Relaxed structures: amorphous Be2La2O5 on 4H-SiC

The learned potential PET-MAD made the insulator by melting and quenching. DFT then relaxed each cell, the stacks only partly.

A periodic stack with two interfaces, and hydrogen caps where the channel is cut (Be22C120H24La22O67Si120), relaxed in r2SCAN:
375
Lattice="9.2284 5.328 0 -9.2284 5.328 0 0 0 44.0659" pbc="T T T"
Si 1.517 2.637 0.049
Si -3.119 5.266 0.001
Si 0.031 5.274 0.03
Si 6.137 5.323 0.028
Si 9.187 5.34 0.016
Si -1.546 7.966 -0.003
Si 4.548 7.955 -0.004
Si -1.599 2.647 0.052
C -0.04 1.772 0.643
C -4.686 4.424 0.598
C -1.552 4.424 0.619
C 4.607 4.403 0.577
C -6.164 7.093 0.623
C -3.081 7.06 0.586
C -0.023 7.063 0.629
C 3.018 7.066 0.57
C -1.554 9.75 0.634
C 1.494 9.756 0.602
C 1.533 4.393 0.689
C 6.1 7.095 0.668
Si -0.007 1.775 2.526
Si -4.632 4.44 2.498
Si -1.538 4.438 2.515
Si 1.541 4.429 2.54
Si 4.614 4.429 2.49
Si -6.148 7.103 2.505
Si -3.075 7.094 2.492
Si -0.003 7.095 2.512
Si 3.066 7.096 2.493
Si 6.142 7.102 2.53
Si -1.537 9.764 2.515
Si 1.531 9.765 2.503
C -1.538 0.888 3.142
C 1.538 0.888 3.142
C -6.152 3.552 3.142
C -3.076 3.552 3.142
C 0 3.552 3.142
C 3.076 3.552 3.142
C 6.152 3.552 3.142
C -4.614 6.216 3.142
C -1.538 6.216 3.142
C 1.538 6.216 3.142
C 4.614 6.216 3.142
C 0 8.88 3.142
Si -1.538 0.888 5.036
Si 1.538 0.888 5.036
Si -6.152 3.552 5.036
Si -3.076 3.552 5.036
Si 0 3.552 5.036
Si 3.076 3.552 5.036
Si 6.152 3.552 5.036
Si -4.614 6.216 5.036
Si -1.538 6.216 5.036
Si 1.538 6.216 5.036
Si 4.614 6.216 5.036
Si 0 8.88 5.036
C -3.076 1.776 5.666
C 0 1.776 5.666
C 3.076 1.776 5.666
C -7.69 4.44 5.666
C -4.614 4.44 5.666
C -1.538 4.44 5.666
C 1.538 4.44 5.666
C 4.614 4.44 5.666
C 7.69 4.44 5.666
C -3.076 7.104 5.666
C 0 7.104 5.666
C 3.076 7.104 5.666
Si -3.076 1.776 7.554
Si 0 1.776 7.554
Si 3.076 1.776 7.554
Si -7.69 4.44 7.554
Si -4.614 4.44 7.554
Si -1.538 4.44 7.554
Si 1.538 4.44 7.554
Si 4.614 4.44 7.554
Si 7.69 4.44 7.554
Si -3.076 7.104 7.554
Si 0 7.104 7.554
Si 3.076 7.104 7.554
C 0 0 8.178
C -4.614 2.664 8.178
C -1.538 2.664 8.178
C 1.538 2.664 8.178
C 4.614 2.664 8.178
C -6.152 5.328 8.178
C -3.076 5.328 8.178
C 0 5.328 8.178
C 3.076 5.328 8.178
C 6.152 5.328 8.178
C -1.538 7.992 8.178
C 1.538 7.992 8.178
Si 0 0 10.071
Si -4.614 2.664 10.071
Si -1.538 2.664 10.071
Si 1.538 2.664 10.071
Si 4.614 2.664 10.071
Si -6.152 5.328 10.071
Si -3.076 5.328 10.071
Si 0 5.328 10.071
Si 3.076 5.328 10.071
Si 6.152 5.328 10.071
Si -1.538 7.992 10.071
Si 1.538 7.992 10.071
C -3.076 1.776 10.702
C 0 1.776 10.702
C 3.076 1.776 10.702
C -7.69 4.44 10.702
C -4.614 4.44 10.702
C -1.538 4.44 10.702
C 1.538 4.44 10.702
C 4.614 4.44 10.702
C 7.69 4.44 10.702
C -3.076 7.104 10.702
C 0 7.104 10.702
C 3.076 7.104 10.702
H -3.076 1.776 11.772
H 0 1.776 11.772
H 3.076 1.776 11.772
H -7.69 4.44 11.772
H -4.614 4.44 11.772
H -1.538 4.44 11.772
H 1.538 4.44 11.772
H 4.614 4.44 11.772
H 7.69 4.44 11.772
H -3.076 7.104 11.772
H 0 7.104 11.772
H 3.076 7.104 11.772
H -3.076 1.776 15.632
H 0 1.776 15.632
H 3.076 1.776 15.632
H -7.69 4.44 15.632
H -4.614 4.44 15.632
H -1.538 4.44 15.632
H 1.538 4.44 15.632
H 4.614 4.44 15.632
H 7.69 4.44 15.632
H -3.076 7.104 15.632
H 0 7.104 15.632
H 3.076 7.104 15.632
C -3.076 1.776 16.702
C 0 1.776 16.702
C 3.076 1.776 16.702
C -7.69 4.44 16.702
C -4.614 4.44 16.702
C -1.538 4.44 16.702
C 1.538 4.44 16.702
C 4.614 4.44 16.702
C 7.69 4.44 16.702
C -3.076 7.104 16.702
C 0 7.104 16.702
C 3.076 7.104 16.702
Si 0 0 17.333
Si -4.614 2.664 17.333
Si -1.538 2.664 17.333
Si 1.538 2.664 17.333
Si 4.614 2.664 17.333
Si -6.152 5.328 17.333
Si -3.076 5.328 17.333
Si 0 5.328 17.333
Si 3.076 5.328 17.333
Si 6.152 5.328 17.333
Si -1.538 7.992 17.333
Si 1.538 7.992 17.333
C 0 0 19.227
C -4.614 2.664 19.227
C -1.538 2.664 19.227
C 1.538 2.664 19.227
C 4.614 2.664 19.227
C -6.152 5.328 19.227
C -3.076 5.328 19.227
C 0 5.328 19.227
C 3.076 5.328 19.227
C 6.152 5.328 19.227
C -1.538 7.992 19.227
C 1.538 7.992 19.227
Si -3.076 1.776 19.85
Si 0 1.776 19.85
Si 3.076 1.776 19.85
Si -7.69 4.44 19.85
Si -4.614 4.44 19.85
Si -1.538 4.44 19.85
Si 1.538 4.44 19.85
Si 4.614 4.44 19.85
Si 7.69 4.44 19.85
Si -3.076 7.104 19.85
Si 0 7.104 19.85
Si 3.076 7.104 19.85
C -3.076 1.776 21.738
C 0 1.776 21.738
C 3.076 1.776 21.738
C -7.69 4.44 21.738
C -4.614 4.44 21.738
C -1.538 4.44 21.738
C 1.538 4.44 21.738
C 4.614 4.44 21.738
C 7.69 4.44 21.738
C -3.076 7.104 21.738
C 0 7.104 21.738
C 3.076 7.104 21.738
Si -1.538 0.888 22.369
Si 1.538 0.888 22.369
Si -6.152 3.552 22.369
Si -3.076 3.552 22.369
Si 0 3.552 22.369
Si 3.076 3.552 22.369
Si 6.152 3.552 22.369
Si -4.614 6.216 22.369
Si -1.538 6.216 22.369
Si 1.538 6.216 22.369
Si 4.614 6.216 22.369
Si 0 8.88 22.369
C -1.538 0.888 24.262
C 1.538 0.888 24.262
C -6.152 3.552 24.262
C -3.076 3.552 24.262
C 0 3.552 24.262
C 3.076 3.552 24.262
C 6.152 3.552 24.262
C -4.614 6.216 24.262
C -1.538 6.216 24.262
C 1.538 6.216 24.262
C 4.614 6.216 24.262
C 0 8.88 24.262
Si -3.07 1.776 24.901
Si 0.01 1.781 24.915
Si 3.082 1.784 24.862
Si -7.691 4.44 24.887
Si -4.61 4.444 24.889
Si -1.536 4.447 24.898
Si 1.534 4.448 24.924
Si 4.618 4.449 24.893
Si -3.068 7.103 24.893
Si 0.004 7.098 24.921
Si 3.08 7.109 24.868
Si -1.536 9.766 24.874
C 3.114 1.818 26.712
C 3.1 7.141 26.722
C -1.524 9.774 26.73
C -3.047 1.791 26.806
C 0.042 1.801 26.847
C -7.683 4.46 26.78
C -4.604 4.471 26.785
C -1.534 4.467 26.769
C 4.632 4.486 26.792
C -3.046 7.123 26.787
C 0.023 7.109 26.842
C 1.542 4.481 26.856
Si 4.657 2.707 27.349
Si -6.15 5.381 27.328
Si -4.595 2.691 27.366
Si -1.511 2.71 27.412
Si 1.621 2.702 27.43
Si 6.199 5.331 27.413
Si -3.065 5.352 27.426
Si 3.097 5.398 27.391
Si -1.511 8.016 27.409
Si 1.576 8.011 27.394
Si -0.006 10.648 27.388
Si -0.033 5.333 27.541
O 4.605 2.684 28.991
O -6.18 5.619 28.955
O 3.136 5.665 29.028
O 1.789 7.97 29.026
O 4.533 7.98 29.016
O -0.162 10.516 29.026
O 1.938 2.666 29.066
O -1.53 2.872 29.051
O 6.394 5.235 29.053
O -3.005 5.306 29.081
O -1.515 8.166 29.053
O -0.283 5.236 29.172
Be -5.865 7.144 29.46
Be 3.164 7.237 29.545
Be -1.675 4.453 29.648
Be -1.495 9.712 29.591
La 0.896 1.194 30.743
La -2.849 1.718 30.718
La -5.259 4.476 30.826
La -2.974 7.323 30.923
La 3.197 4.387 30.956
O -5.62 7.009 31.001
O 3.182 7.534 31.102
O -2.067 4.207 31.208
La 0.72 7.967 31.202
O -1.434 9.506 31.169
O -7.425 4.686 31.828
O 4.807 5.709 32.041
O -1.018 1.263 32.077
O 1.617 3.051 32.096
Be 7.93 5.077 32.425
O 1.661 5.907 32.355
O -1.109 6.835 32.368
Be 4.048 7.13 32.416
O -4.018 3.001 32.49
Be -2.981 4.301 32.545
La -0.118 4.506 32.562
O -3.966 5.56 32.678
O -3.938 8.285 33.034
La -5.892 7.121 33.455
Be 2.142 6.193 33.812
O 7.726 4.627 33.869
O -2.074 4.372 33.958
O 3.454 7.006 33.962
La 5.33 5.048 34.305
La -2.342 6.978 34.395
Be -1.368 3.211 34.719
La -4.501 3.618 34.843
O 0.192 3.127 34.913
O -2.353 2.056 35.003
O 3.063 3.583 34.988
O 1.366 5.577 35.009
Be 1.548 4.008 35.078
O -5.283 5.909 35.408
La -0.364 0.537 35.517
O -3.134 8.767 35.851
Be -2.786 1.948 36.498
O -6.174 3.671 36.587
Be -6.167 5.348 36.609
O -2.323 5.954 36.62
O 5.085 6.379 36.623
O -7.625 6.078 36.93
La 2.764 6.241 37.004
Be -2.227 9.224 37.032
O -0.655 9.217 36.954
O -3.432 3.504 37.193
La -4.89 7.804 37.252
O -1.491 1.537 37.38
Be -2.287 4.591 37.387
Be -4.994 3.862 37.844
O 2.494 3.956 37.821
O -5.327 5.433 38.126
La -1.114 7.078 38.259
O -1.074 4.415 38.387
O -2.858 8.868 38.368
La 0.632 2.651 38.467
La 1.436 9.508 38.495
O 1.217 7.058 38.597
La 5.89 6.945 39.045
O 3.675 8.256 39.04
Be 3.042 4.049 39.441
O 3.901 2.661 39.636
O 4.08 5.356 39.605
O -2.582 6.605 40.074
O 1.153 0.8 40.213
O 1.582 4.244 40.27
O -0.169 9.077 40.33
O -3.184 3.536 40.38
O 7.654 6.085 40.384
La -4.839 5.865 40.557
La 5.969 3.648 40.714
Be 9.018 5.329 40.653
La 2.663 6.796 40.728
La -1.302 4.785 40.772
Be -0.089 8.453 41.734
Be 1.458 1.069 41.793
Be 1.635 4.146 41.84
Be -1.783 1.047 41.89
Be -3.376 3.354 41.902
O -0.059 0.259 42.412
O 1.481 2.611 42.446
O -3.174 4.952 42.445
O 2.877 5.075 42.435
O -6.48 5.528 42.382
O -4.504 7.797 42.365
O 1.28 8.031 42.394
O 4.562 7.95 42.413
O -1.413 8.057 42.426
O -1.818 2.581 42.452
O 0.26 5.097 42.475
O 6.308 5.428 42.468
Si -6.228 5.344 44.017
Si -4.613 7.932 43.98
Si 1.469 7.977 44.046
Si 3.042 5.253 44.058

A periodic stack with two interfaces, and hydrogen caps where the channel is cut (Be22C120H24La22O67Si120), relaxed in r2SCAN:
375
Lattice="9.2284 5.328 0 -9.2284 5.328 0 0 0 43.71" pbc="T T T"
Si 0.03 5.324 0.008
Si 1.559 7.986 0.013
Si -4.563 2.707 0.073
Si -1.531 2.693 0.059
Si -3.054 5.331 0.12
C 4.63 4.438 0.509
C -3.054 1.77 0.643
C 0.004 1.768 0.612
C 1.56 4.412 0.603
C -6.125 7.1 0.602
C 0.018 7.103 0.628
C 3.113 7.114 0.613
C -1.528 9.766 0.553
C 1.556 9.756 0.628
C -4.613 4.468 0.667
C -1.507 4.455 0.67
C -3.056 7.106 0.667
Si -0.001 1.774 2.51
Si -4.62 4.448 2.539
Si -1.528 4.445 2.54
Si 1.544 4.43 2.502
Si 4.617 4.439 2.466
Si 7.691 4.44 2.481
Si -6.144 7.105 2.499
Si -3.074 7.106 2.531
Si 0 7.105 2.512
Si 3.084 7.104 2.511
Si 6.156 7.095 2.519
Si 1.541 9.763 2.514
C -1.538 0.888 3.142
C 1.538 0.888 3.142
C -6.152 3.552 3.142
C -3.076 3.552 3.142
C 0 3.552 3.142
C 3.076 3.552 3.142
C 6.152 3.552 3.142
C -4.614 6.216 3.142
C -1.538 6.216 3.142
C 1.538 6.216 3.142
C 4.614 6.216 3.142
C 0 8.88 3.142
Si -1.538 0.888 5.036
Si 1.538 0.888 5.036
Si -6.152 3.552 5.036
Si -3.076 3.552 5.036
Si 0 3.552 5.036
Si 3.076 3.552 5.036
Si 6.152 3.552 5.036
Si -4.614 6.216 5.036
Si -1.538 6.216 5.036
Si 1.538 6.216 5.036
Si 4.614 6.216 5.036
Si 0 8.88 5.036
C -3.076 1.776 5.666
C 0 1.776 5.666
C 3.076 1.776 5.666
C -7.69 4.44 5.666
C -4.614 4.44 5.666
C -1.538 4.44 5.666
C 1.538 4.44 5.666
C 4.614 4.44 5.666
C 7.69 4.44 5.666
C -3.076 7.104 5.666
C 0 7.104 5.666
C 3.076 7.104 5.666
Si -3.076 1.776 7.554
Si 0 1.776 7.554
Si 3.076 1.776 7.554
Si -7.69 4.44 7.554
Si -4.614 4.44 7.554
Si -1.538 4.44 7.554
Si 1.538 4.44 7.554
Si 4.614 4.44 7.554
Si 7.69 4.44 7.554
Si -3.076 7.104 7.554
Si 0 7.104 7.554
Si 3.076 7.104 7.554
C 0 0 8.178
C -4.614 2.664 8.178
C -1.538 2.664 8.178
C 1.538 2.664 8.178
C 4.614 2.664 8.178
C -6.152 5.328 8.178
C -3.076 5.328 8.178
C 0 5.328 8.178
C 3.076 5.328 8.178
C 6.152 5.328 8.178
C -1.538 7.992 8.178
C 1.538 7.992 8.178
Si 0 0 10.071
Si -4.614 2.664 10.071
Si -1.538 2.664 10.071
Si 1.538 2.664 10.071
Si 4.614 2.664 10.071
Si -6.152 5.328 10.071
Si -3.076 5.328 10.071
Si 0 5.328 10.071
Si 3.076 5.328 10.071
Si 6.152 5.328 10.071
Si -1.538 7.992 10.071
Si 1.538 7.992 10.071
C -3.076 1.776 10.702
C 0 1.776 10.702
C 3.076 1.776 10.702
C -7.69 4.44 10.702
C -4.614 4.44 10.702
C -1.538 4.44 10.702
C 1.538 4.44 10.702
C 4.614 4.44 10.702
C 7.69 4.44 10.702
C -3.076 7.104 10.702
C 0 7.104 10.702
C 3.076 7.104 10.702
H -3.076 1.776 11.772
H 0 1.776 11.772
H 3.076 1.776 11.772
H -7.69 4.44 11.772
H -4.614 4.44 11.772
H -1.538 4.44 11.772
H 1.538 4.44 11.772
H 4.614 4.44 11.772
H 7.69 4.44 11.772
H -3.076 7.104 11.772
H 0 7.104 11.772
H 3.076 7.104 11.772
H -3.076 1.776 15.632
H 0 1.776 15.632
H 3.076 1.776 15.632
H -7.69 4.44 15.632
H -4.614 4.44 15.632
H -1.538 4.44 15.632
H 1.538 4.44 15.632
H 4.614 4.44 15.632
H 7.69 4.44 15.632
H -3.076 7.104 15.632
H 0 7.104 15.632
H 3.076 7.104 15.632
C -3.076 1.776 16.702
C 0 1.776 16.702
C 3.076 1.776 16.702
C -7.69 4.44 16.702
C -4.614 4.44 16.702
C -1.538 4.44 16.702
C 1.538 4.44 16.702
C 4.614 4.44 16.702
C 7.69 4.44 16.702
C -3.076 7.104 16.702
C 0 7.104 16.702
C 3.076 7.104 16.702
Si 0 0 17.333
Si -4.614 2.664 17.333
Si -1.538 2.664 17.333
Si 1.538 2.664 17.333
Si 4.614 2.664 17.333
Si -6.152 5.328 17.333
Si -3.076 5.328 17.333
Si 0 5.328 17.333
Si 3.076 5.328 17.333
Si 6.152 5.328 17.333
Si -1.538 7.992 17.333
Si 1.538 7.992 17.333
C 0 0 19.227
C -4.614 2.664 19.227
C -1.538 2.664 19.227
C 1.538 2.664 19.227
C 4.614 2.664 19.227
C -6.152 5.328 19.227
C -3.076 5.328 19.227
C 0 5.328 19.227
C 3.076 5.328 19.227
C 6.152 5.328 19.227
C -1.538 7.992 19.227
C 1.538 7.992 19.227
Si -3.076 1.776 19.85
Si 0 1.776 19.85
Si 3.076 1.776 19.85
Si -7.69 4.44 19.85
Si -4.614 4.44 19.85
Si -1.538 4.44 19.85
Si 1.538 4.44 19.85
Si 4.614 4.44 19.85
Si 7.69 4.44 19.85
Si -3.076 7.104 19.85
Si 0 7.104 19.85
Si 3.076 7.104 19.85
C -3.076 1.776 21.738
C 0 1.776 21.738
C 3.076 1.776 21.738
C -7.69 4.44 21.738
C -4.614 4.44 21.738
C -1.538 4.44 21.738
C 1.538 4.44 21.738
C 4.614 4.44 21.738
C 7.69 4.44 21.738
C -3.076 7.104 21.738
C 0 7.104 21.738
C 3.076 7.104 21.738
Si -1.538 0.888 22.368
Si 1.538 0.888 22.368
Si -6.152 3.552 22.368
Si -3.076 3.552 22.368
Si 0 3.552 22.368
Si 3.076 3.552 22.368
Si 6.152 3.552 22.368
Si -4.614 6.216 22.368
Si -1.538 6.216 22.368
Si 1.538 6.216 22.368
Si 4.614 6.216 22.368
Si 0 8.88 22.368
C -1.538 0.888 24.262
C 1.538 0.888 24.262
C -6.152 3.552 24.262
C -3.076 3.552 24.262
C 0 3.552 24.262
C 3.076 3.552 24.262
C 6.152 3.552 24.262
C -4.614 6.216 24.262
C -1.538 6.216 24.262
C 1.538 6.216 24.262
C 4.614 6.216 24.262
C 0 8.88 24.262
Si -0.002 1.778 24.865
Si -4.616 4.449 24.93
Si -1.543 4.437 24.88
Si 1.532 4.437 24.878
Si 4.604 4.431 24.913
Si 7.691 4.443 24.889
Si -6.158 7.099 24.925
Si -3.083 7.105 24.907
Si -0.001 7.106 24.872
Si 3.075 7.105 24.886
Si 6.146 7.098 24.852
Si 1.548 9.76 24.929
C -0.023 1.783 26.722
C -0.023 7.104 26.732
C 6.122 7.084 26.695
C 3.039 1.771 26.832
C -1.559 4.424 26.771
C 1.505 4.441 26.759
C 4.573 4.416 26.846
C 7.684 4.458 26.792
C -3.095 7.12 26.808
C 3.069 7.109 26.763
C -4.615 4.461 26.876
C 1.55 9.739 26.868
Si -1.584 2.627 27.319
Si -0.034 5.331 27.325
Si 0.016 0.028 27.358
Si 1.48 2.676 27.411
Si 3.018 5.344 27.381
Si 6.118 5.33 27.369
Si -3.048 5.352 27.446
Si 1.513 7.926 27.449
Si -1.536 8.015 27.379
Si 4.62 7.975 27.369
Si -4.656 7.953 27.5
Si -6.163 5.348 27.572
O -1.773 2.483 28.946
O 0.088 0.224 28.987
O 1.275 2.688 29.035
O 2.746 5.402 29.016
O -0.089 5.486 28.999
O 6.09 5.454 29.012
O 4.772 7.832 29.001
O -1.438 7.982 29.02
O -2.724 5.508 29.08
O 1.511 7.596 29.063
O -6.105 5.441 29.224
O -4.733 7.836 29.155
Be -1.273 6.489 29.538
Be 6.071 7.009 29.53
Be 1.307 6 29.648
Be 0.52 1.549 29.709
Be -5.385 6.619 30.164
Be -3.055 6.063 30.525
La 7.824 4.76 30.615
La 3.638 4.204 30.76
La 3.185 8.118 30.768
La -1.373 3.592 30.948
O -1.641 6.381 31.072
O 6.264 6.993 31.08
O -0.002 1.544 31.179
O 1.254 5.621 31.247
O -4.342 5.902 31.213
O 3.014 2.151 31.367
O 1.052 8.918 31.486
O 5.729 4.446 32.013
Be 5.538 6.19 32.247
La -7.369 5.685 32.288
O 3.949 6.54 32.463
O -5.602 4.109 32.646
Be 1.092 4.742 32.55
Be -4.301 5.126 32.62
O -2.931 4.202 32.686
La -0.16 7.413 32.666
O -0.95 9.787 33.055
O -0.307 4.357 33.227
O 2.409 4.441 33.253
Be 6.732 4.477 33.282
O 6.355 6.295 33.645
Be -1.825 4.291 33.724
Be 3.04 5.877 33.707
La 4.024 2.977 34.016
O -4.555 5.889 34.155
O 1.803 6.871 34.284
O 2.031 1.266 34.422
La -4.601 2.897 34.385
La -0.651 1.3 34.608
O 6.172 3.818 34.608
Be 5.802 5.429 34.888
O 4.167 5.545 34.895
O -0.701 7.079 35.071
O -2.293 4.019 35.162
Be -5.925 5.927 35.236
Be 0.817 7.449 35.336
La 0.431 4.833 36.001
O -6.216 4.595 36.108
O 6.711 5.913 36.136
La -2.991 6.156 36.068
O -5.371 7.185 36.248
O -0.212 2.675 36.348
O -8.81 5.294 36.325
Be 1.548 9.544 36.321
O 1.018 8.159 36.652
La -1.388 9.159 36.737
O 4.554 7.824 36.785
O 2.221 4.171 37.25
La 4.289 5.512 37.254
Be -5.302 3.864 37.382
O -1.204 5.364 37.531
La 1.56 1.744 37.554
La -2.426 2.972 37.579
O 5.642 3.311 37.558
O -4.051 4.879 37.629
Be -4.883 7.817 37.596
O 3.608 2.171 38.899
O -6.01 3.577 38.923
O 6.23 6.403 39.049
O -0.995 9.448 39.096
O -0.045 3.112 39.252
O 4.047 4.918 39.55
La -1.024 5.348 39.881
La -4.886 5.486 39.937
O -7.786 5.982 39.887
La 1.05 8.853 39.938
O -2.983 3.716 40.029
O 1.32 6.303 39.968
O -2.882 6.771 40.043
La 6.07 3.801 40.068
La 2.179 3.82 40.174
La 4.305 7.055 40.33
La -1.052 1.349 40.429
Be -7.609 6.125 41.49
Be -2.967 3.688 41.594
Be 1.434 6.293 41.551
Be -2.943 6.894 41.644
O 6.213 5.478 41.94
O 1.552 2.38 42.042
O -6.296 5.35 42.043
O 2.868 5.491 42.025
O -4.349 7.752 42.013
O -1.659 2.892 42.137
O -9.008 5.353 42.055
O 0.193 5.376 42.082
O -1.685 7.804 42.059
O 1.568 7.824 42.079
O -4.341 2.955 42.165
O -3.017 5.31 42.156
Si 6.176 5.357 43.586
Si -4.571 7.955 43.648
Si 1.554 2.623 43.688
Si -6.147 5.323 43.692
Si 3.073 5.34 43.668
Si -1.525 7.969 43.686
Si 0.031 10.637 43.7
